Relaxed structures: amorphous Ti51Te49 oxide

A learned potential made each cell by melting and quenching, and DFT then relaxed it at 0 K.

A cell of the glass, with its volume free (O66Te16Ti17), relaxed in r2SCAN+rVV10:
99
Lattice="10.9055 0 0 0 10.9055 0 0 0 10.9055" pbc="T T T"
Ti 7.881 9.729 0.199
O 5.964 9.064 0.419
O 1.595 0.14 0.494
O 3.769 4.883 0.614
Ti 2.988 6.606 0.635
Ti 1.086 2.264 0.731
O 9.873 10.148 0.716
Ti 6.48 1.791 0.945
O 4.681 2.532 0.903
O 7.101 5.153 0.883
O 1.355 7.63 0.994
O 8.163 2.585 1.292
O 5.166 0.324 1.695
O 4.846 7.006 1.664
O 1.179 3.772 1.809
O 3.394 9.275 1.945
O 2.51 1.668 1.963
O 7.966 9.922 2.047
O 10.515 1.536 2.056
Te 5.305 9.393 2.179
Te 6.126 5.804 2.343
Ti 2.244 10.729 2.323
O 10.046 7.734 2.412
O 2.54 6.109 2.521
O 7.26 7.285 2.534
Ti 9.661 10.613 2.658
Te 9.308 2.824 2.76
O 0.649 10.145 2.828
Ti 4.154 2.036 2.922
O 6.142 2.198 2.869
Te 1.008 7.472 2.88
O 3.608 3.653 3.329
Ti 1.858 4.369 3.382
O 0.418 5.728 3.569
O 8.588 1.309 3.664
Ti 8.69 7.684 3.7
O 3.277 0.449 3.838
O 8.794 5.831 4.065
O 9.388 9.592 4.145
O 0.896 3.113 4.395
Ti 6.729 1.746 4.608
O 6.477 10.723 4.704
O 7.155 3.538 4.893
O 4.84 8.656 5.035
O 4.837 1.919 5.063
Te 3.75 6.983 5.09
O 7.444 8.052 5.136
O 0.066 0.436 5.297
O 10.106 7.621 5.274
O 2.473 5.212 5.376
Te 10.106 5.687 5.451
O 5.158 5.87 5.658
O 9.672 3.238 5.767
Ti 10.448 9.653 5.762
Te 3.675 0.607 5.872
Ti 0.424 2.144 5.88
O 1.495 9.069 5.966
Te 6.416 9.307 5.97
O 2.3 1.77 6.246
O 7.522 1.709 6.459
Ti 8.04 3.727 6.482
O 8.759 10.218 6.639
O 8.596 5.511 6.663
O 3.389 7.386 6.906
Ti 2.01 4.954 7.11
O 0.976 6.483 7.353
O 0.89 3.495 7.478
O 10.305 1.372 7.592
Ti 5.291 5.677 7.554
O 10.662 8.932 7.635
O 4.636 1.153 7.689
Te 1.693 8.252 7.679
Te 8.481 0.828 7.845
O 6.548 4.34 7.785
O 5.944 7.368 7.862
O 3.611 4.898 7.95
O 8.701 3.04 8.435
Te 9.036 8.042 8.597
O 2.483 10.518 8.567
O 5.173 9.568 8.792
Ti 10.49 3.076 8.865
O 10.242 5.033 8.96
Te 4.114 0.171 9.225
O 8.984 9.823 9.364
O 5.661 5.717 9.653
Ti 5.572 7.899 9.654
Te 7.257 4.64 9.78
O 10.332 7.517 9.858
O 7.585 7.956 10.031
O 10.767 1.339 10.076
O 6.471 2.996 10.211
O 1.735 5.731 10.228
O 3.867 7.584 10.217
Te 0.261 10.389 10.216
O 2.33 2.644 10.278
Te 4.011 3.522 10.292
O 10.756 3.534 10.72
Te 10.816 5.638 10.661
O 7.177 0.445 10.762

A cell of the glass, with its volume free (O66Te16Ti17), relaxed in r2SCAN+rVV10:
99
Lattice="11.1555 0 0 0 11.1555 0 0 0 11.1555" pbc="T T T"
Te 1.768 3.226 0.217
O 2.909 1.774 0.292
O 0.462 0.689 0.379
O 5.561 6.096 0.352
Te 5.175 9.222 0.426
Ti 6.362 2.763 0.515
Ti 2.21 0.024 0.65
O 7.63 1.501 0.629
O 10.508 7.077 0.573
Te 9.731 8.913 0.641
Te 9.738 1.405 0.674
O 6.705 10.329 0.692
O 4.077 10.637 0.926
O 7.2 4.086 1.411
O 8.217 8.427 1.63
O 4.965 2.698 1.774
O 1.747 9.663 1.82
O 1.517 5.892 1.917
O 9.592 4.686 2.142
O 5.607 8.744 2.243
Ti 10.764 5.99 2.339
Ti 7.201 9.616 2.731
O 2.539 0.725 2.839
O 8.799 10.862 2.76
O 2.054 3.331 3.092
O 11.012 1.503 3.193
Ti 8.106 4.175 3.215
O 9.965 7.357 3.276
O 8.339 2.367 3.387
O 4.077 5.049 3.374
Te 2.777 10.091 3.358
Te 4.501 3.194 3.514
Ti 2.066 5.36 3.545
O 7.376 6.205 3.47
O 6.086 10.975 3.654
Ti 9.343 0.935 3.92
O 0.293 5.214 3.944
O 6.202 3.964 4.076
Te 1.275 2.048 4.34
O 7.727 8.855 4.337
Ti 5.876 5.951 4.415
O 4.844 7.553 4.523
O 2.258 6.891 4.589
O 1.349 9.984 4.597
Te 8.827 7.413 4.807
O 8.871 4.563 4.871
Te 6.174 0.792 5.224
O 10.94 2.981 5.318
O 3.736 0.407 5.426
O 8.071 0.532 5.442
O 10.4 0.345 5.55
O 2.57 3.762 5.507
O 10.241 8.545 5.586
Te 3.514 7.618 5.845
Te 10.436 4.701 5.97
O 6.55 6.138 6.038
Ti 0.098 9.973 5.968
O 3.911 5.935 6.541
O 5.881 10.605 6.542
Te 3.585 0.409 7.289
Ti 9.006 0.711 7.257
O 2.162 1.723 7.327
Te 2.648 3.666 7.373
O 5.212 8.099 7.443
O 7.923 8.461 7.428
O 1.459 10.099 7.412
O 4.77 1.896 7.491
O 7.616 2.086 7.518
O 0.84 4.196 7.544
O 9.516 4.117 7.561
O 5.677 4.282 7.688
Ti 5.63 6.095 7.726
O 10.113 10.164 7.674
Ti 6.407 9.384 7.847
O 10.266 1.657 7.993
O 10.304 7.048 8.296
Ti 6.243 2.73 8.401
Ti 9.396 8.576 8.487
O 7.884 10.899 8.531
Ti 10.61 3.378 8.875
O 4.192 6.139 9.097
O 6.917 6.399 9.051
Te 0.639 10.668 9.096
O 1.281 2.911 9.601
O 5.876 9.946 9.575
O 11.148 8.994 9.747
O 1.736 6.401 9.934
Ti 11.122 6.59 9.922
O 6.02 1.557 9.95
O 10.582 4.927 10.003
O 6.685 3.903 10.108
O 2.285 10.43 10.092
Ti 7.202 0.13 10.242
O 8.712 8.427 10.239
O 9.716 2.544 10.35
Te 7.221 5.645 10.782
Te 3.508 6.248 10.783
O 9.166 11.026 10.816
O 3.323 4.324 10.979

A cell of the glass, with its volume free (O66Te16Ti17), relaxed in r2SCAN+rVV10:
99
Lattice="11.0828 0 0 0 11.0828 0 0 0 11.0828" pbc="T T T"
O 7.929 7.186 0
O 4.84 1.786 0.127
O 10.098 1.015 0.246
O 8.469 10.051 0.214
Te 6.793 3.201 0.437
O 7.37 1.383 0.492
O 4.265 4.328 0.584
Ti 10.219 4.565 0.637
O 5.47 7.359 0.642
Ti 7.05 8.875 0.569
O 5.764 10.225 0.686
O 8.557 3.995 0.793
O 2.011 5.795 0.889
Ti 0.646 1.7 1.018
O 2.583 9.442 0.997
Ti 10.269 10.39 0.991
Te 0.837 7.193 1.25
O 2.299 2.898 1.356
Ti 5.64 0.659 1.551
O 10.604 5.958 1.912
O 0.507 0.257 2.08
O 10.919 3.217 2.072
O 6.359 2.64 2.181
Ti 3.109 4.716 2.19
O 7.06 8.461 2.326
O 3.894 0.771 2.435
O 6.552 5.277 2.413
Ti 5.606 6.839 2.437
O 9.891 9.143 2.442
O 4.007 6.136 2.828
Te 2.749 9.524 2.832
O 1.659 7.834 2.907
O 4.471 8.836 2.862
O 6.298 11.044 3.176
O 4.345 3.512 3.445
O 1.87 4.648 3.49
O 8.994 0.353 3.656
Ti 6.563 3.915 3.717
Ti 0.542 3.423 3.772
Ti 6.33 9.404 3.826
O 8.403 3.696 3.89
Te 3.803 1.825 4.07
O 1.958 2.083 4.119
O 6.031 7.392 4.241
Te 9.882 9.827 4.219
Te 9.277 5.954 4.452
Ti 8.875 1.963 4.616
O 10.74 4.851 4.737
O 6.628 2.154 4.812
O 10.598 2.256 4.839
O 8.099 9.16 4.79
O 10.418 7.485 4.852
O 6.352 4.966 5.172
O 5.162 9.476 5.36
Te 4.886 7.658 5.823
Te 1.077 7.017 5.992
O 1.526 8.785 6.06
O 4.701 2.88 6.306
O 8.699 5.924 6.271
O 8.542 1.538 6.376
O 9.731 9.682 6.611
Te 6.634 1.867 6.707
O 6.575 7.399 6.698
Ti 7.983 8.773 6.832
Ti 6.896 5.3 6.888
Te 2.579 0.434 7.093
O 7.163 3.556 7.344
O 6.876 9.947 7.286
Te 3.792 3.94 7.54
O 5.107 5.473 7.508
O 2.489 6.474 7.546
O 11.005 6.913 7.525
O 4.386 0.202 7.595
O 2.365 2.189 7.692
O 4.292 8.534 7.76
O 10.134 4.26 8.048
Te 10.504 9.349 8.328
Ti 9.667 6.028 8.533
O 8.959 8.131 8.463
O 1.597 10.771 8.503
O 7.779 5.833 8.671
Ti 5.373 10.106 8.743
Te 10.428 2.604 8.853
O 9.54 10.879 8.893
Te 3.354 7.327 8.953
O 4.7 3.355 9.066
O 6.679 0.181 9.361
O 8.662 2.314 9.424
O 1.942 8.319 9.608
O 6.292 8.475 9.604
O 3.932 10.141 9.859
Ti 8.295 0.511 10.083
Te 6.459 6.603 10.095
O 10.226 5.778 10.244
Ti 2.176 10.223 10.36
O 0.04 3.283 10.529
Te 3.371 2.9 10.761
O 0.201 9.689 10.819
O 1.871 0.882 10.896

A cell of the glass, with its volume free (O66Te16Ti17), relaxed in r2SCAN+rVV10:
99
Lattice="11.1572 0 0 0 11.1572 0 0 0 11.1572" pbc="T T T"
Ti 4.417 9.186 0.016
Ti 1.714 0.213 0.143
Te 7.326 7.016 0.144
O 10.792 0.86 0.219
Ti 10.829 8.475 0.486
O 0.892 9.735 0.63
O 5.152 7.542 0.716
O 9.256 9.607 0.849
O 6.133 10 0.873
O 3.519 3.898 1.054
O 8.335 1.303 1.247
O 7.292 5.916 1.639
Te 4.256 2.133 1.733
O 5.987 3.037 1.737
O 10.328 5.337 1.741
O 2.891 6.389 1.723
Te 9.601 0.006 1.807
O 2.183 0.374 2.093
O 4.008 9.459 2.08
O 0.222 8.03 2.415
Ti 4.542 7.267 2.488
Ti 6.097 10.172 2.57
O 5.554 0.831 2.742
Ti 7.257 1.903 2.679
O 1.281 4.136 2.729
O 8.091 3.499 2.916
Ti 3.047 4.642 2.863
O 4.967 5.593 2.952
O 7.927 10.777 3.049
Ti 6.818 4.857 3.125
Te 2.454 9.935 3.132
O 6.186 8.297 3.184
O 3.662 2.906 3.336
Te 10.665 4.338 3.28
O 8.946 7.817 3.35
O 3.56 7.891 3.954
Te 10.688 7.845 4.134
O 7.667 5.853 4.318
O 10.827 5.903 4.398
Ti 7.429 7.697 4.426
O 5.876 3.841 4.519
O 2.787 5.382 4.539
O 3.409 10.769 4.509
O 7.403 1.64 4.602
O 9.942 0.339 4.77
O 6.153 10.52 4.977
Ti 8.094 10.85 5.147
O 0.205 2.832 5.242
O 1.429 7.891 5.427
O 8.275 9.09 5.52
Te 3.003 6.945 5.647
O 4.805 1.687 5.837
Te 6.378 2.706 5.87
Ti 4.656 10.903 5.88
O 6.398 7.23 5.973
Te 10.665 1.409 6.17
O 1.218 0.49 6.374
O 4.52 9.096 6.617
O 8.21 0.544 6.777
Te 2.763 3.829 6.834
O 2.016 5.526 7.037
O 10.309 7.325 7.187
O 4.553 4.381 7.299
Te 6.061 8.35 7.44
O 10.61 10.102 7.44
O 3.369 0.019 7.577
O 5.917 0.181 7.687
Te 9.205 5.888 7.685
Te 1.401 10.252 7.726
O 5.165 6.949 8.339
Ti 9.636 8.806 8.345
Ti 7.748 0.402 8.544
O 6.871 3.893 8.515
O 8.178 7.247 8.534
O 2.398 3.198 8.574
Ti 5.157 5.207 8.93
O 8.219 9.931 8.95
Te 4.564 0.403 9.051
O 10.178 5.17 9.107
O 9.024 1.659 9.239
O 1.187 0.063 9.311
O 5.074 9.744 9.508
O 10.614 8.715 9.757
O 6.564 1.251 9.863
O 3.589 5.474 9.896
Te 10.675 2.191 9.988
O 4.925 3.363 10.056
Te 6.819 3.16 10.251
O 6.568 5.596 10.297
Ti 2.754 3.641 10.41
O 2.989 8.146 10.606
O 1.339 4.696 10.785
O 2.032 2.032 10.977
O 3.398 10.812 10.969
O 9.993 3.495 11.128
Ti 10.579 5.37 11.055
Ti 2.459 6.5 11.098
O 9.262 6.748 11.123
O 0.63 6.912 11.143
